Relaxed structures from a DFT study of interstitial H in amorphous Ga-Zn oxide (Ga:Zn = 5:1)

They can include metastable forms and reference structures, such as a clean host or a free molecule. Learned potentials proposed many of the starting structures, and made any amorphous part.

A periodic cell (Ga60HO102Zn12, charge -1), relaxed in HSE06:
175
Lattice="12.803 0 0 0 12.803 0 0 0 12.803" pbc="T T T"
H 3.083 11.927 0.001
O 0.414 2.122 0.09
O 2.401 8.304 0.069
Zn 11.86 10.67 0.099
Ga 2.611 10.132 0.228
Ga 9.551 3.169 0.294
O 10.109 1.454 0.434
Ga 3.896 7.283 0.358
O 7.689 6.359 0.479
O 5.399 0.29 0.55
O 9.059 11.777 0.613
Ga 2.132 2.246 0.822
O 11.032 4.245 0.797
O 5.561 4.277 0.945
O 10.504 9.313 0.874
Ga 7.181 12.512 0.944
O 12.792 7.314 1.006
Ga 5.853 2.156 1.113
Ga 7.034 7.944 1.11
O 11.941 12.272 1.292
O 1.15 10.572 1.373
Ga 3.914 12.317 1.392
O 4.018 10.407 1.528
O 8.34 3.635 1.591
Ga 7.111 5.03 1.598
Zn 1.149 5.79 1.603
O 5.253 7.934 1.597
O 2.27 0.579 1.686
Ga 8.734 10.162 1.658
O 3.09 6.154 1.809
Ga 10.188 12.713 1.804
O 7.333 1.331 1.992
Ga 11.477 8.118 1.967
O 4.38 2.359 2.166
O 1.877 3.467 2.191
Zn 3.878 4.266 2.172
O 7.024 11.207 2.245
Ga 0.757 12.423 2.241
Ga 10.939 5.023 2.497
O 8.117 8.607 2.502
O 10.321 6.796 2.686
Ga 4.519 9.171 2.855
O 9.806 11.089 2.901
Ga 8.638 2.386 3.001
O 12.677 5.284 2.986
Ga 1.269 9.613 2.998
O 9.949 1.045 3.217
O 0.024 1.171 3.204
O 7.309 5.839 3.168
O 4.564 12.635 3.172
O 2.758 8.598 3.327
O 12.505 8.753 3.374
Ga 1.206 2.55 3.65
O 10.098 3.835 3.553
Ga 3.382 6.668 3.626
Ga 4.285 1.525 3.79
Ga 9.012 7.592 3.77
O 1.172 11.37 3.778
Ga 6.064 11.698 3.769
O 4.356 5.022 3.905
O 4.912 7.661 4.2
O 5.215 10.138 4.319
Ga 11.352 0.896 4.474
Ga 6.329 6.494 4.513
O 2.759 2.179 4.585
O 1.948 6.14 4.743
Ga 9.791 10.629 4.652
O 8.159 2.695 4.774
Ga 0.317 5.234 4.754
O 10.173 8.79 4.799
O 5.377 2.467 4.961
O 6.643 0.003 5.098
O 0.465 3.45 5.095
O 7.862 7.351 5.146
Zn 11.981 8.067 5.208
Ga 9.753 3.533 5.332
O 10.833 11.99 5.346
Ga 1.393 12.239 5.362
Ga 4.759 4.164 5.495
O 8.215 10.559 5.598
O 0.039 0.653 5.7
O 3.018 0.05 5.817
O 10.91 2.179 5.766
O 11.963 6.138 5.824
Ga 4.642 9.12 5.838
Ga 6.934 1.801 5.852
O 5.816 5.582 6.042
O 0.915 8.442 6.147
Ga 2.128 7.052 6.321
Zn 8.101 8.769 6.382
Ga 3.033 1.979 6.501
Ga 12.631 2.399 6.623
O 9.625 4.789 6.605
O 3.843 7.561 6.556
O 3.302 10.232 6.594
Ga 7.346 11.849 6.626
O 3.555 3.792 6.826
O 0.642 11.264 6.782
Ga 11.768 12.122 6.94
O 8.015 0.723 7.07
O 6.068 8.659 7.051
Ga 1.625 9.785 7.169
O 5.602 11.31 7.243
Ga 3.952 12.073 7.184
O 6.587 3.088 7.279
O 1.479 1.835 7.497
Ga 11.254 5.346 7.458
Ga 5.5 6.798 7.461
O 4.401 1.201 7.555
Zn 8.013 4.42 7.749
O 12.271 3.792 7.817
O 1.696 6.152 7.832
O 9.143 8.531 8.076
O 7.195 6.157 8.201
O 12.05 0.672 8.259
O 7.8 10.966 8.307
O 10.871 11.094 8.282
Zn 3.14 4.848 8.42
Ga 5.49 2.31 8.548
O 11.83 6.997 8.515
Ga 6.17 10.071 8.582
O 2.811 12 8.689
Ga 1.237 0.377 8.769
Ga 8.349 1.197 8.816
O 8.999 2.897 8.812
Ga 9.364 10.212 8.84
O 4.43 6.314 8.904
Ga 0.79 7.275 8.924
O 1.275 9.091 8.858
Ga 7.965 7.519 9.075
O 10.241 5.229 9.173
Zn 0.431 3.184 9.421
O 6.641 1.224 9.528
O 6.588 8.559 9.652
Ga 11.33 12.361 9.653
O 0.365 11.824 9.766
O 9.497 0.218 9.865
O 4.526 3.207 9.879
O 2.038 4.184 9.904
Ga 10.086 3.626 10.045
Ga 10.71 6.78 9.993
O 1.483 1.581 10.143
O 5.364 10.77 10.145
Ga 1.074 10.262 10.288
Ga 3.786 11.679 10.266
Ga 3.122 2.195 10.604
Ga 5.08 6.585 10.57
O 8.918 7.145 10.605
O 1.164 6.912 10.699
O 9.345 10.254 10.695
O 4.2 0.578 10.789
O 11.742 3.269 10.8
O 6.24 5.215 10.959
O 2.678 10.511 11.14
Ga 6.005 0.813 11.235
Ga 2.057 5.361 11.263
Zn 6.26 9.453 11.398
Ga 9.15 11.993 11.446
O 9.062 3.962 11.546
Zn 8.028 5.609 11.52
O 11.291 7.503 11.505
O 11.144 12.143 11.534
O 0.121 9.618 11.687
Ga 5.113 3.977 11.788
O 3.782 5.691 11.825
O 5.094 7.916 11.802
O 7.366 12.516 11.84
Zn 9.605 8.682 11.902
O 6.176 2.447 12.106
Ga 0.287 7.824 12.094
O 3.301 2.887 12.324
Zn 11.863 0.851 12.528
Ga 12.419 3.724 12.479
O 0.933 4.95 12.625
O 7.689 9.287 12.8

A periodic cell (Ga60HO102Zn12, charge +1), relaxed in r2SCAN:
175
Lattice="12.803 0 0 0 12.803 0 0 0 12.803" pbc="T T T"
Zn 11.79 10.634 0.023
O 0.424 2.122 0.086
O 7.641 9.307 0.055
O 2.371 8.086 0.23
Ga 2.372 9.903 0.239
Ga 9.596 3.154 0.275
O 10.139 1.429 0.419
Ga 3.973 7.214 0.395
O 5.314 0.273 0.587
O 7.649 6.342 0.579
O 9.013 11.802 0.621
Ga 2.168 2.119 0.763
O 11.058 4.261 0.756
O 12.506 7.273 0.79
O 10.45 9.312 0.811
Ga 7.138 12.537 0.964
Ga 5.781 2.182 1.133
O 5.627 4.229 1.072
Ga 7.052 7.947 1.186
O 11.95 12.225 1.23
O 2.277 0.336 1.404
O 3.857 10.482 1.389
Zn 1.204 6.263 1.464
O 1.09 10.473 1.473
O 8.422 3.628 1.619
O 5.25 7.994 1.632
Ga 3.977 12.319 1.579
Ga 7.183 5.005 1.728
Ga 8.712 10.172 1.659
Ga 10.212 12.695 1.774
O 3.132 6.093 1.865
O 7.26 1.35 2.021
Ga 11.391 8.146 1.953
O 4.214 2.312 2.149
H 1.057 3.924 2.154
Zn 3.959 4.276 2.202
Ga 0.747 12.289 2.216
O 1.765 3.248 2.289
O 6.999 11.206 2.259
Ga 11.022 5.02 2.461
O 8.153 8.607 2.558
O 10.352 6.768 2.734
O 0.046 5.211 2.808
Ga 4.479 9.252 2.792
O 9.88 11.052 2.86
Ga 8.656 2.349 2.989
Ga 1.258 9.56 3.117
O 0.031 1.028 3.165
O 9.94 0.988 3.22
O 7.44 5.856 3.288
O 2.792 8.586 3.343
O 12.536 8.594 3.349
O 4.598 12.631 3.295
O 10.263 3.788 3.535
Ga 3.441 6.646 3.682
Ga 4.344 1.548 3.845
Ga 9.013 7.536 3.832
O 1.21 11.321 3.828
Ga 1.152 2.309 3.856
O 4.414 5.005 3.934
Ga 6.165 11.665 3.861
O 4.956 7.662 4.238
O 5.153 10.155 4.287
Ga 11.32 0.816 4.501
O 2.793 2.164 4.641
Ga 0.352 5.175 4.638
Ga 6.378 6.504 4.592
Ga 9.777 10.6 4.611
O 1.968 6.096 4.722
O 8.211 2.71 4.754
O 10.187 8.788 4.831
O 5.445 2.514 4.94
O 0.413 3.404 5.116
O 6.591 0.068 5.163
Zn 11.974 8.017 5.229
Ga 9.824 3.536 5.297
O 7.873 7.416 5.256
O 8.05 10.66 5.306
O 10.82 11.931 5.38
Ga 1.414 12.181 5.423
Ga 4.789 4.161 5.544
O 0.073 0.638 5.669
O 12.002 6.083 5.707
O 10.881 2.107 5.792
Ga 4.557 9.032 5.762
O 3.018 0.035 5.894
Ga 7 1.83 5.86
O 5.84 5.572 6.09
O 0.931 8.422 6.154
Ga 2.075 6.963 6.334
Zn 7.853 8.977 6.302
O 9.662 4.82 6.538
O 3.792 7.491 6.545
Ga 3.033 1.963 6.57
O 3.336 10.213 6.621
Ga 7.367 11.869 6.615
Ga 12.564 2.335 6.699
O 0.651 11.22 6.84
O 3.59 3.77 6.876
O 5.969 8.658 7.04
Ga 11.761 12.041 6.97
O 8.092 0.697 7.1
Ga 1.662 9.736 7.215
Ga 3.979 12.056 7.24
O 6.645 3.098 7.268
Ga 11.296 5.359 7.399
O 5.669 11.386 7.363
O 1.461 1.828 7.537
Ga 5.466 6.784 7.485
O 4.399 1.2 7.623
Zn 8.082 4.476 7.719
O 12.241 3.777 7.842
O 1.728 6.071 7.872
O 7.899 10.472 7.943
O 12.036 0.646 8.23
O 7.178 6.155 8.205
O 11.94 7.006 8.309
O 10.871 11.047 8.334
Ga 5.518 2.352 8.532
Zn 3.193 4.822 8.483
O 9.426 8.289 8.502
Ga 6.128 9.985 8.556
Ga 1.251 0.368 8.806
Ga 8.424 1.313 8.811
O 9.094 2.994 8.778
O 2.823 11.943 8.758
O 4.412 6.336 8.946
Ga 0.83 7.239 8.932
O 1.379 9.077 8.948
Ga 9.418 10.106 8.914
O 10.191 5.404 9.096
Ga 7.913 7.42 9.225
Zn 0.459 3.221 9.419
O 6.701 1.295 9.512
Ga 10.567 7.145 9.597
O 6.508 8.488 9.676
Ga 11.308 12.37 9.659
O 0.357 11.829 9.797
O 9.489 0.241 9.861
O 4.556 3.252 9.876
Ga 10.136 3.817 10.021
O 2.085 4.157 9.982
O 5.407 10.754 10.143
O 1.478 1.583 10.174
Ga 1.185 10.329 10.326
Ga 3.865 11.719 10.313
Ga 3.112 2.264 10.587
Ga 5.138 6.65 10.574
O 1.078 6.841 10.726
O 9.115 10.328 10.711
O 4.223 0.632 10.803
O 11.791 3.411 10.779
O 8.826 7.109 10.793
O 6.27 5.258 10.992
O 11.233 8.037 11.024
Ga 6.029 0.9 11.19
Ga 2.081 5.361 11.338
Zn 6.264 9.474 11.433
O 2.697 10.753 11.38
O 9.066 3.93 11.533
Ga 9.101 12.062 11.461
O 11.112 12.101 11.53
Zn 8.05 5.563 11.642
Ga 5.129 4.014 11.766
O 5.054 7.962 11.829
O 3.834 5.666 11.866
Ga 0.027 7.841 11.9
Zn 9.454 8.713 11.863
O 0.4 9.664 11.856
O 7.323 12.588 11.865
O 6.157 2.482 12.135
O 3.312 2.886 12.346
Zn 11.896 0.826 12.51
Ga 12.471 3.764 12.469
O 1.046 4.917 12.766

A periodic cell (Ga60HO102Zn12, charge +1), relaxed in HSE06:
175
Lattice="12.803 0 0 0 12.803 0 0 0 12.803" pbc="T T T"
Zn 11.781 10.644 0.018
O 0.42 2.126 0.078
O 7.643 9.297 0.054
O 2.391 8.106 0.216
Ga 2.387 9.914 0.246
Ga 9.597 3.161 0.288
O 10.133 1.437 0.429
Ga 3.975 7.223 0.392
O 5.319 0.266 0.602
O 7.631 6.334 0.581
O 9.015 11.802 0.619
Ga 2.154 2.117 0.757
O 11.063 4.257 0.769
O 12.525 7.286 0.794
O 10.455 9.312 0.818
Ga 7.141 12.533 0.966
Ga 5.785 2.168 1.138
O 5.629 4.209 1.066
Ga 7.054 7.943 1.187
O 11.95 12.23 1.236
O 2.279 0.343 1.409
O 3.857 10.495 1.397
Zn 1.204 6.244 1.462
O 1.101 10.483 1.469
O 8.419 3.62 1.628
O 5.252 8.015 1.619
Ga 3.977 12.328 1.591
Ga 7.177 4.992 1.724
Ga 8.716 10.171 1.653
Ga 10.21 12.695 1.775
O 3.14 6.104 1.86
O 7.268 1.345 2.016
Ga 11.402 8.148 1.95
O 4.23 2.308 2.161
H 1.062 3.921 2.167
Zn 3.974 4.276 2.202
Ga 0.749 12.292 2.217
O 1.761 3.239 2.286
O 7.003 11.211 2.263
Ga 11.026 5.024 2.469
O 8.163 8.605 2.547
O 10.361 6.775 2.736
O 0.049 5.202 2.816
Ga 4.476 9.252 2.791
O 9.866 11.061 2.859
Ga 8.656 2.339 2.992
Ga 1.261 9.57 3.109
O 0.043 1.025 3.179
O 9.955 0.997 3.214
O 7.403 5.843 3.279
O 2.792 8.595 3.338
O 12.541 8.608 3.343
O 4.598 12.636 3.304
O 10.255 3.803 3.54
Ga 3.44 6.646 3.679
Ga 9.034 7.566 3.83
O 1.211 11.326 3.824
Ga 4.351 1.553 3.853
Ga 1.162 2.309 3.857
O 4.377 4.994 3.945
Ga 6.159 11.668 3.858
O 4.952 7.658 4.227
O 5.159 10.15 4.284
Ga 11.328 0.82 4.501
O 2.795 2.144 4.646
Ga 0.361 5.178 4.644
Ga 6.38 6.514 4.588
Ga 9.783 10.614 4.609
O 1.961 6.12 4.722
O 8.22 2.696 4.756
O 10.197 8.804 4.82
O 5.447 2.516 4.95
O 0.431 3.408 5.112
O 6.605 0.065 5.157
O 7.881 7.42 5.233
Zn 11.985 8.02 5.226
Ga 9.826 3.534 5.294
O 8.068 10.665 5.319
O 10.828 11.938 5.378
Ga 1.41 12.184 5.419
Ga 4.788 4.163 5.545
O 0.073 0.638 5.673
O 12.005 6.082 5.707
O 10.898 2.117 5.782
Ga 4.556 9.04 5.764
O 3.012 0.028 5.902
Ga 7.003 1.83 5.862
O 5.832 5.582 6.08
O 0.933 8.433 6.167
Ga 2.082 6.986 6.33
Zn 7.835 8.982 6.284
O 9.671 4.804 6.546
O 3.8 7.499 6.538
Ga 3.033 1.957 6.574
O 3.336 10.212 6.63
Ga 7.368 11.873 6.615
Ga 12.577 2.343 6.688
O 0.647 11.221 6.83
O 3.594 3.762 6.875
O 5.97 8.663 7.032
Ga 11.765 12.046 6.969
O 8.081 0.7 7.106
Ga 1.66 9.748 7.223
Ga 3.975 12.055 7.243
O 6.647 3.09 7.276
Ga 11.3 5.354 7.401
O 5.667 11.389 7.357
O 1.46 1.818 7.531
Ga 5.471 6.79 7.482
O 4.398 1.197 7.622
Zn 8.086 4.476 7.728
O 12.255 3.779 7.833
O 1.731 6.103 7.867
O 7.899 10.49 7.948
O 12.038 0.637 8.235
O 7.18 6.166 8.199
O 11.938 6.998 8.317
O 10.867 11.052 8.329
Ga 5.517 2.341 8.533
Zn 3.171 4.833 8.464
O 9.43 8.294 8.511
Ga 6.134 10.002 8.554
Ga 1.244 0.367 8.805
Ga 8.42 1.312 8.816
O 9.084 2.992 8.806
O 2.822 11.95 8.759
O 4.421 6.327 8.937
Ga 0.823 7.251 8.932
O 1.37 9.086 8.95
Ga 9.416 10.11 8.909
O 10.199 5.398 9.097
Ga 7.91 7.433 9.217
Zn 0.457 3.224 9.425
O 6.698 1.291 9.515
Ga 10.559 7.138 9.595
O 6.529 8.519 9.656
Ga 11.304 12.365 9.655
O 0.354 11.826 9.792
O 9.484 0.235 9.857
O 4.556 3.223 9.889
Ga 10.131 3.823 10.035
O 2.083 4.168 9.972
O 5.39 10.748 10.14
O 1.487 1.585 10.163
Ga 1.174 10.328 10.333
Ga 3.854 11.709 10.312
Ga 3.119 2.237 10.593
Ga 5.106 6.597 10.585
O 1.076 6.85 10.723
O 9.137 10.33 10.708
O 4.227 0.613 10.814
O 11.788 3.422 10.783
O 8.811 7.101 10.78
O 6.254 5.226 10.995
O 11.218 7.994 11.041
Ga 6.032 0.888 11.189
Ga 2.07 5.364 11.327
Zn 6.255 9.449 11.421
O 2.684 10.752 11.381
Ga 9.1 12.058 11.457
O 11.109 12.113 11.524
O 9.075 3.943 11.55
Zn 8.033 5.565 11.64
Ga 5.121 3.981 11.763
O 5.068 7.926 11.816
O 0.375 9.66 11.845
O 3.82 5.657 11.864
Ga 0.02 7.84 11.899
Zn 9.449 8.706 11.857
O 7.324 12.582 11.869
O 6.151 2.461 12.141
O 3.308 2.871 12.345
Zn 11.882 0.832 12.522
Ga 12.465 3.766 12.472
O 1.041 4.916 12.754

A periodic cell (Ga60HO102Zn12, charge +1), relaxed in r2SCAN:
175
Lattice="12.803 0 0 0 12.803 0 0 0 12.803" pbc="T T T"
O 2.386 8.142 0.106
O 7.653 9.298 0.058
Zn 11.804 10.608 0.075
Ga 2.389 9.938 0.25
Ga 9.577 3.146 0.279
O 10.116 1.421 0.436
Ga 3.938 7.23 0.388
O 5.332 0.253 0.589
O 7.611 6.323 0.589
O 9.014 11.779 0.63
O 11.105 4.154 0.799
O 10.466 9.285 0.842
Ga 2.448 2.128 0.912
O 12.601 7.232 0.857
Ga 7.148 12.512 0.969
O 5.568 4.196 1.096
Ga 5.825 2.162 1.15
Ga 7.019 7.941 1.168
O 11.946 12.24 1.264
O 2.311 0.301 1.377
O 3.873 10.465 1.402
Zn 1.145 5.932 1.542
O 1.087 10.494 1.474
O 8.386 3.626 1.598
O 5.226 7.987 1.639
Ga 4.014 12.289 1.6
Ga 7.126 4.993 1.737
Ga 8.709 10.139 1.661
O 3.092 6.121 1.839
Ga 10.189 12.655 1.819
O 7.288 1.328 2.033
Ga 11.427 8.096 1.962
O 4.218 2.236 2.12
O 1.817 3.32 2.147
Zn 3.821 4.241 2.221
Ga 0.766 12.325 2.233
O 6.999 11.192 2.27
Ga 10.978 5.006 2.483
O 8.115 8.593 2.56
O 10.306 6.766 2.72
Ga 4.477 9.24 2.816
O 12.73 5.293 2.917
O 9.862 11.036 2.87
Ga 8.674 2.368 2.997
Ga 1.234 9.575 3.116
O 9.956 0.995 3.227
O 0.076 1.083 3.174
O 7.396 5.807 3.308
O 2.77 8.604 3.342
O 4.614 12.611 3.316
O 12.491 8.653 3.383
O 10.183 3.777 3.532
Ga 1.19 2.503 3.672
Ga 3.4 6.661 3.654
Ga 9.003 7.558 3.836
O 1.204 11.345 3.833
Ga 4.315 1.519 3.869
O 4.359 5.007 3.909
Ga 6.197 11.647 3.889
O 4.916 7.661 4.242
O 5.159 10.149 4.306
Ga 11.355 0.855 4.489
O 2.761 2.178 4.615
Ga 6.347 6.513 4.585
Ga 9.766 10.625 4.629
Ga 0.322 5.222 4.694
O 1.949 6.129 4.735
O 8.197 2.697 4.762
O 5.427 2.529 4.918
O 10.148 8.808 4.871
O 0.437 3.432 5.08
O 6.552 0.083 5.19
O 7.843 7.426 5.242
Ga 9.789 3.542 5.316
Zn 11.958 8.062 5.255
O 8.008 10.7 5.268
O 10.815 11.956 5.379
Ga 1.405 12.221 5.419
Ga 4.754 4.176 5.512
O 0.048 0.647 5.715
O 10.895 2.145 5.776
O 11.969 6.135 5.752
Ga 4.545 9.054 5.78
O 3.008 0.073 5.9
Ga 6.976 1.838 5.855
O 5.802 5.584 6.086
O 0.925 8.454 6.177
Ga 2.077 6.998 6.342
Zn 7.826 9.005 6.264
O 9.636 4.837 6.545
Ga 3.007 1.988 6.556
Ga 12.597 2.394 6.631
O 3.786 7.53 6.581
O 3.338 10.252 6.636
Ga 7.36 11.889 6.627
O 3.557 3.791 6.847
O 0.658 11.259 6.852
O 5.968 8.676 7.041
Ga 11.764 12.084 6.969
O 8.103 0.705 7.099
Ga 1.661 9.774 7.227
O 6.645 3.103 7.261
Ga 3.975 12.092 7.251
Ga 11.267 5.402 7.409
O 5.669 11.415 7.394
Ga 5.47 6.801 7.491
O 4.388 1.229 7.615
O 1.452 1.88 7.592
Zn 8.063 4.481 7.722
O 12.237 3.817 7.79
O 1.73 6.093 7.875
O 7.917 10.464 7.912
O 7.177 6.167 8.21
O 12.041 0.648 8.281
O 11.943 7.025 8.35
O 10.88 11.051 8.329
Ga 5.535 2.347 8.527
Zn 3.214 4.846 8.454
O 9.466 8.275 8.534
Ga 6.135 9.998 8.558
Ga 1.212 0.388 8.83
Ga 8.437 1.303 8.813
O 9.089 2.992 8.781
O 2.808 11.997 8.768
Ga 0.839 7.273 8.933
Ga 9.43 10.094 8.9
O 4.425 6.342 8.957
O 1.383 9.111 8.958
O 10.199 5.408 9.105
Ga 7.935 7.428 9.225
Zn 0.476 3.3 9.332
O 6.711 1.284 9.508
Ga 10.593 7.136 9.661
O 6.549 8.521 9.666
Ga 11.302 12.348 9.676
O 4.585 3.264 9.848
O 9.488 0.227 9.875
O 2.111 4.142 9.946
O 0.359 11.856 9.861
Ga 10.142 3.812 10.01
O 5.39 10.748 10.148
O 1.483 1.598 10.255
Ga 3.861 11.733 10.313
Ga 1.18 10.338 10.354
Ga 3.17 2.28 10.552
Ga 5.139 6.6 10.601
O 11.813 3.384 10.739
O 1.116 6.853 10.71
O 9.125 10.293 10.703
O 4.243 0.646 10.795
O 8.826 7.101 10.806
O 6.269 5.208 11.017
O 11.269 7.927 11.138
Ga 6.052 0.894 11.193
Ga 2.095 5.368 11.29
Zn 6.277 9.462 11.424
O 2.684 10.806 11.397
O 9.107 3.953 11.539
Ga 9.092 12.018 11.461
O 11.09 12.051 11.547
H 0.907 1.79 11.627
Zn 8.044 5.562 11.653
Ga 5.129 3.995 11.838
O 3.826 5.668 11.864
O 5.119 7.918 11.851
Zn 9.492 8.69 11.883
O 0.379 9.662 11.86
O 7.325 12.555 11.864
Ga 0.125 7.818 11.972
O 6.2 2.466 12.152
O 3.372 2.899 12.312
Ga 12.466 3.744 12.434
Zn 11.805 0.771 12.549
O 0.549 1.991 12.585
O 1.019 4.89 12.669

A periodic cell (Ga60HO102Zn12, charge +1), relaxed in HSE06:
175
Lattice="12.803 0 0 0 12.803 0 0 0 12.803" pbc="T T T"
O 2.402 8.155 0.107
O 7.653 9.289 0.059
Zn 11.794 10.619 0.066
Ga 9.578 3.153 0.289
Ga 2.401 9.944 0.257
O 10.115 1.431 0.444
Ga 3.941 7.235 0.387
O 5.337 0.245 0.603
O 7.594 6.315 0.594
O 9.017 11.782 0.629
O 11.106 4.157 0.807
O 10.47 9.287 0.846
Ga 2.464 2.124 0.922
O 12.603 7.241 0.85
Ga 7.152 12.512 0.972
O 5.566 4.176 1.091
Ga 5.827 2.149 1.151
Ga 7.026 7.937 1.173
O 11.948 12.245 1.267
O 2.317 0.303 1.383
O 3.875 10.473 1.41
Zn 1.145 5.937 1.536
O 1.099 10.503 1.472
O 8.38 3.616 1.602
O 5.231 8.004 1.626
Ga 4.016 12.291 1.61
Ga 7.118 4.98 1.733
Ga 8.713 10.141 1.656
O 3.097 6.13 1.841
Ga 10.19 12.658 1.819
O 7.292 1.326 2.03
Ga 11.435 8.1 1.958
O 4.224 2.228 2.123
O 1.829 3.309 2.151
Zn 3.828 4.244 2.22
Ga 0.768 12.327 2.233
O 7.005 11.2 2.276
Ga 10.982 5.012 2.489
O 8.128 8.594 2.551
O 10.315 6.775 2.722
Ga 4.476 9.233 2.817
O 12.732 5.297 2.92
O 9.853 11.046 2.87
Ga 8.675 2.363 2.998
Ga 1.241 9.583 3.11
O 9.971 1.004 3.221
O 0.089 1.08 3.185
O 7.358 5.783 3.302
O 2.771 8.613 3.343
O 4.611 12.614 3.324
O 12.502 8.659 3.372
O 10.172 3.793 3.532
Ga 1.202 2.498 3.675
Ga 3.401 6.657 3.656
Ga 9.029 7.591 3.836
O 1.204 11.349 3.83
Ga 4.32 1.524 3.872
O 4.325 4.993 3.922
Ga 6.187 11.65 3.885
O 4.916 7.656 4.23
O 5.165 10.142 4.303
Ga 11.362 0.859 4.49
O 2.764 2.157 4.62
Ga 6.353 6.519 4.582
Ga 9.774 10.639 4.628
Ga 0.331 5.227 4.693
O 1.944 6.152 4.739
O 8.208 2.682 4.763
O 5.431 2.528 4.921
O 10.164 8.825 4.858
O 0.456 3.44 5.072
O 6.569 0.076 5.184
O 7.855 7.43 5.219
Zn 11.973 8.063 5.25
Ga 9.792 3.541 5.31
O 8.031 10.7 5.289
O 10.823 11.965 5.378
Ga 1.401 12.224 5.416
Ga 4.758 4.174 5.515
O 0.049 0.649 5.717
O 11.974 6.133 5.75
O 10.914 2.159 5.763
Ga 4.546 9.062 5.784
O 3.001 0.063 5.909
Ga 6.981 1.834 5.856
O 5.797 5.592 6.077
O 0.929 8.462 6.191
Ga 2.084 7.017 6.341
Zn 7.813 9.004 6.253
O 9.646 4.821 6.55
Ga 3.008 1.98 6.561
Ga 12.613 2.405 6.618
O 3.796 7.534 6.571
O 3.337 10.248 6.647
Ga 7.36 11.889 6.629
O 3.566 3.78 6.848
O 0.651 11.256 6.84
O 5.97 8.678 7.035
Ga 11.767 12.088 6.971
O 8.092 0.706 7.105
Ga 1.659 9.784 7.235
O 6.644 3.093 7.264
Ga 3.971 12.089 7.254
Ga 11.272 5.396 7.408
O 5.665 11.414 7.387
Ga 5.473 6.803 7.488
O 4.388 1.223 7.612
O 1.451 1.871 7.585
Zn 8.066 4.478 7.726
O 12.254 3.82 7.78
O 1.735 6.122 7.873
O 7.912 10.482 7.925
O 7.178 6.175 8.203
O 12.044 0.638 8.287
O 10.873 11.055 8.324
Zn 3.195 4.851 8.442
O 11.94 7.019 8.353
Ga 5.533 2.338 8.526
O 9.463 8.282 8.539
Ga 6.139 10.01 8.558
Ga 1.208 0.388 8.833
Ga 8.433 1.302 8.817
O 9.079 2.991 8.806
O 2.808 12.003 8.771
O 4.434 6.331 8.949
Ga 0.831 7.283 8.933
Ga 9.425 10.099 8.899
O 1.375 9.118 8.961
O 10.209 5.402 9.105
Ga 7.928 7.436 9.219
Zn 0.47 3.3 9.339
O 6.709 1.281 9.509
Ga 10.582 7.132 9.651
O 6.561 8.541 9.652
Ga 11.299 12.342 9.671
O 9.484 0.223 9.871
O 4.582 3.236 9.858
O 2.106 4.153 9.943
O 0.357 11.85 9.854
Ga 10.136 3.819 10.023
O 5.374 10.741 10.144
O 1.487 1.599 10.25
Ga 3.852 11.723 10.315
Ga 1.17 10.336 10.362
Ga 3.175 2.255 10.559
Ga 5.109 6.56 10.607
O 11.807 3.395 10.745
O 1.106 6.861 10.71
O 9.142 10.299 10.702
O 4.247 0.628 10.806
O 8.812 7.094 10.793
O 6.25 5.187 11.024
O 11.249 7.907 11.137
Ga 6.056 0.885 11.189
Ga 2.081 5.372 11.284
Zn 6.263 9.438 11.416
O 2.673 10.803 11.399
Ga 9.092 12.019 11.457
O 11.088 12.065 11.541
H 0.9 1.804 11.637
O 9.113 3.965 11.554
Zn 8.026 5.564 11.652
Ga 5.121 3.968 11.839
O 5.119 7.891 11.837
O 3.808 5.662 11.865
Zn 9.482 8.686 11.876
O 0.358 9.655 11.852
O 7.328 12.556 11.869
Ga 0.1 7.818 11.962
O 6.193 2.448 12.155
O 3.373 2.885 12.312
Ga 12.46 3.748 12.437
Zn 11.797 0.779 12.557
O 0.542 2 12.58
O 1.011 4.893 12.662
